Relaxed crystal structures

AcPt2B (P6222), relaxed in r2SCAN:
{"group": "P6_222", "cell": {"a": 5.693, "c": 8.095}, "sites": [["Ac", "3c", 0.5, 0, 0], ["Pt", "6i", 0.1599, 0.3198, 0], ["B", "3d", 0.5, 0, 0.5]]}
